Relaxed structures from a DFT study of the aqueous cleavage of the Hf-N bond of Hf(OH)3-NH2 (a cluster model of the oxidised surface of a nitride of Hf) by HCl; 3 further explicit waters, its parts already together

They can include metastable forms and fragments. Learned potentials proposed many of the starting structures.

The reactants' complex (1 Cl, 12 H, 1 Hf, 1 N and 6 O atoms, singlet), relaxed in B3LYP-D4 in a continuum of water:
21
pbc="F F F"
O -0.263 2.475 1.573
Hf 0.752 0.994 0.694
O 1.917 0.396 2.219
O 2.089 2.095 -0.309
N -0.531 1.057 -1.308
Cl -0.019 -1.985 -2.729
O -1.89 -2.261 -0.248
O -1.005 -0.311 1.274
O 1.385 -0.981 -0.241
H -1.051 2.422 2.13
H 2.559 -0.325 2.253
H 1.997 2.619 -1.115
H -1.529 1.145 -1.095
H -0.286 1.864 -1.889
H -0.439 0.224 -1.909
H -1.338 -2.258 -1.069
H -1.756 -3.138 0.143
H -1.333 -1.077 0.706
H -1.792 0.136 1.624
H 1.559 -1.724 0.359
H 0.974 -1.369 -1.065

The products' complex (1 Cl, 12 H, 1 Hf, 1 N and 6 O atoms, singlet), relaxed in B3LYP-D4 in a continuum of water:
21
pbc="F F F"
O -0.257 1.666 0.461
Hf 1.371 0.352 0.634
O 1.085 -0.409 -1.255
O 2.705 1.793 0.175
N -2.394 0.783 -0.911
Cl 1.148 0.876 3.181
O 2.743 -1.053 1.2
O -1.165 -1.765 -1.349
O -0.27 -1.274 1.164
H -0.551 2.191 1.218
H 1.607 -0.097 -2.008
H 3.658 1.633 0.215
H -3.235 0.776 -0.325
H -1.563 1.182 -0.36
H -2.576 1.351 -1.745
H -1.179 -2.615 -1.812
H 3.012 -1.268 2.103
H -2.162 -0.188 -1.196
H -0.274 -1.345 -1.524
H -0.962 -0.984 1.779
H -0.739 -1.604 0.356

An intermediate (1 Cl, 12 H, 1 Hf, 1 N and 6 O atoms, singlet), relaxed in B3LYP-D4 in a continuum of water:
21
pbc="F F F"
O 1.406 -2.683 0.243
Hf 0.507 -0.913 0.421
O 1.325 2.191 -1.989
O -0.492 -0.909 -1.321
N -1.28 -2.12 1.436
Cl 1.13 -0.48 2.873
O 2.031 0.293 -0.205
O -1.27 2.306 -1.231
O -0.911 0.811 0.895
H 1.171 -3.588 0.482
H 1.45 1.821 -2.876
H -1.057 -0.189 -1.635
H -1.755 -2.729 0.762
H -0.97 -2.721 2.204
H -1.998 -1.502 1.824
H -1.532 3.228 -1.088
H 2.781 0.574 0.337
H 1.633 1.48 -1.363
H -0.338 2.34 -1.577
H -1.096 1.441 0.13
H -0.735 1.349 1.681
